Relaxed surfaces of TaCuAg2Te4 (P-42m)

Miller indices refer to the conventional cell with roughly a = 6.5 Å, c = 6.0 Å. A slab's termination, or an adsorbate's site, needn't be the most stable one. Unless it was free, the lattice is the bulk crystal's, which may come from another functional.

A (100) slab (8 Ag, 4 Cu, 4 Ta and 16 Te atoms), relaxed in r2SCAN:
32
Lattice="8.7974 0 0 0.514 8.7824 0 0 0 27.6998" pbc="T T F"
Ag 0 0 7.771
Te 6.738 4.246 9.051
Te 2.573 4.536 9.051
Te 6.534 0.114 9.183
Te 2.777 8.668 9.183
Ag 2.3 2.283 10.629
Ag 7.011 6.499 10.629
Ta 0 0 10.692
Cu 6.72 2.237 10.655
Ta 4.656 4.391 10.654
Cu 2.591 6.546 10.655
Te 4.626 2.171 12.173
Te 8.797 2.206 12.175
Te 0.514 6.576 12.175
Te 4.685 6.611 12.173
Ag 4.656 4.391 13.84
Ag 0 0 13.86
Te 6.58 0.1 15.527
Te 6.858 4.262 15.525
Te 2.453 4.521 15.525
Te 2.732 8.682 15.527
Ta 0 0 17.046
Cu 6.767 2.187 17.044
Ta 4.656 4.391 17.008
Cu 2.544 6.595 17.044
Ag 2.242 2.228 17.071
Ag 7.069 6.554 17.071
Te 4.638 2.125 18.517
Te 4.674 6.657 18.517
Te 8.774 2.087 18.649
Te 0.537 6.695 18.649
Ag 4.656 4.391 19.929

A (100) slab (4 Ag, 2 Cu, 2 Ta and 8 Te atoms), relaxed in r2SCAN with the first 8 atoms held:
16
Lattice="6.0363 0 0 0 6.3999 0 0 0 26.0186" pbc="T T F"
Te 4.44 1.519 10.487
Te 1.597 4.881 10.487
Ag 0 0 12.169
Te 1.597 1.519 13.85
Te 4.44 4.881 13.85
Ta 0 0 15.369
Cu 3.018 0 15.369
Ag 0 3.2 15.369
Te 1.518 1.422 7.381
Te 4.518 4.978 7.381
Cu 3.018 0 8.934
Ag 0 3.2 8.897
Ta 0 0 8.97
Te 4.389 1.561 16.905
Te 1.648 4.838 16.905
Ag 0 0 18.308

A (001) slab (12 Ag, 6 Cu, 6 Ta and 24 Te atoms), relaxed in r2SCAN:
48
Lattice="9.0508 0 0 0 9.0508 0 0 0 33.0088" pbc="T T F"
Cu 0 0 7.874
Te 4.525 2.453 8.795
Te 4.525 6.598 8.795
Te 0 2.213 8.924
Te 0 6.838 8.924
Ta 4.525 4.525 10.429
Ta 0 0 10.533
Ag 2.343 2.229 10.462
Ag 6.707 2.229 10.462
Ag 2.343 6.822 10.462
Ag 6.707 6.822 10.462
Te 2.368 4.525 12.04
Te 6.683 4.525 12.04
Te 2.152 0 12.097
Te 6.899 0 12.097
Cu 0 0 13.512
Cu 4.525 4.525 13.452
Te 0 2.149 14.925
Te 4.525 2.382 14.889
Te 4.525 6.669 14.889
Te 0 6.902 14.925
Ta 0 0 16.522
Ag 2.277 2.248 16.504
Ag 6.774 2.248 16.504
Ta 4.525 4.525 16.487
Ag 2.277 6.802 16.504
Ag 6.774 6.802 16.504
Te 2.144 0 18.12
Te 6.907 0 18.12
Te 2.376 4.525 18.083
Te 6.675 4.525 18.083
Cu 4.525 4.525 19.497
Cu 0 0 19.557
Te 4.525 2.373 20.912
Te 4.525 6.678 20.912
Te 0 2.158 20.968
Te 0 6.893 20.968
Ag 2.297 2.182 22.547
Ag 6.754 2.182 22.547
Ta 4.525 4.525 22.476
Ag 2.297 6.869 22.547
Ag 6.754 6.869 22.547
Ta 0 0 22.58
Te 2.313 4.525 24.085
Te 6.738 4.525 24.085
Te 2.073 0 24.214
Te 6.978 0 24.214
Cu 4.525 4.525 25.134

A (110) slab (6 Ag, 3 Cu, 3 Ta and 12 Te atoms), relaxed in r2SCAN:
24
Lattice="6.0363 0 0 0 9.0508 0 0 0 28.4762" pbc="T T F"
Te 1.547 4.38 7.582
Ag 0.175 6.667 7.795
Te 4.501 2.419 9.601
Cu 3.007 4.525 9.707
Ta 6.023 4.542 9.751
Te 4.38 6.735 9.761
Ag 5.97 2.29 11.945
Te 1.6 4.528 11.883
Ag 0.015 6.804 11.988
Te 1.575 0.044 12.094
Cu 3 0.031 14.238
Ta 6.015 0.039 14.238
Te 4.416 2.181 14.238
Te 4.428 6.934 14.238
Te 1.575 0.044 16.382
Ag 5.97 2.29 16.532
Ag 0.015 6.804 16.488
Te 1.6 4.528 16.593
Ta 6.023 4.542 18.725
Te 4.38 6.735 18.715
Cu 3.007 4.525 18.769
Te 4.501 2.419 18.876
Ag 0.175 6.667 20.681
Te 1.547 4.38 20.894

A (210) slab (8 Ag, 4 Cu, 4 Ta and 16 Te atoms), relaxed in r2SCAN with the first 15 atoms held:
32
Lattice="6.0363 0 0 0 14.3106 0 0 0 27.5616" pbc="T T F"
Te 1.597 10.769 11.525
Te 4.44 3.687 11.671
Ta 0 5.724 12.35
Cu 3.018 5.724 12.35
Ag 0 12.88 12.35
Te 4.44 7.762 13.029
Te 1.597 0.679 13.174
Ag 0 2.862 13.781
Te 1.597 5.045 14.387
Te 4.44 12.273 14.533
Ta 0 0 15.212
Cu 3.018 0 15.212
Ag 0 7.155 15.212
Te 4.44 2.038 15.891
Te 1.597 9.266 16.036
Te 1.542 12.057 7.413
Ag 0.201 14.164 8.383
Te 4.501 9.527 8.688
Cu 3.002 11.482 9.466
Ta 6.024 11.486 9.513
Ag 0.124 4.351 9.728
Te 4.376 13.562 10.228
Te 1.64 6.478 10.294
Ag 5.948 8.625 10.878
Ag 5.89 11.334 16.727
Te 1.617 13.501 17.228
Te 4.483 6.43 17.413
Ag 0.175 1.37 17.805
Cu 3.008 8.476 18.086
Ta 6.02 8.495 18.055
Te 4.467 10.46 18.921
Te 1.474 7.763 20.016

A (210) slab (8 Ag, 4 Cu, 4 Ta and 16 Te atoms), relaxed in r2SCAN with the first 15 atoms held:
32
Lattice="6.0363 0 0 0 14.3106 0 0 0 27.5616" pbc="T T F"
Te 1.597 10.769 11.525
Te 4.44 3.687 11.671
Ta 0 5.724 12.35
Cu 3.018 5.724 12.35
Ag 0 12.88 12.35
Te 4.44 7.762 13.029
Te 1.597 0.679 13.174
Ag 0 2.862 13.781
Te 1.597 5.045 14.387
Te 4.44 12.273 14.533
Ta 0 0 15.212
Cu 3.018 0 15.212
Ag 0 7.155 15.212
Te 4.44 2.038 15.891
Te 1.597 9.266 16.036
Te 1.534 12.122 7.437
Ag 0.253 14.238 8.482
Te 4.504 9.551 8.674
Cu 2.999 11.495 9.47
Ta 6.019 11.51 9.52
Ag 0.197 4.262 9.76
Te 4.369 13.575 10.248
Te 1.63 6.464 10.294
Ag 5.94 8.628 10.863
Ag 5.889 11.34 16.728
Te 1.621 13.501 17.23
Te 4.487 6.439 17.426
Ag 0.161 1.354 17.809
Cu 2.998 8.48 18.093
Ta 6.021 8.503 18.052
Te 4.469 10.462 18.924
Te 1.474 7.772 20.019
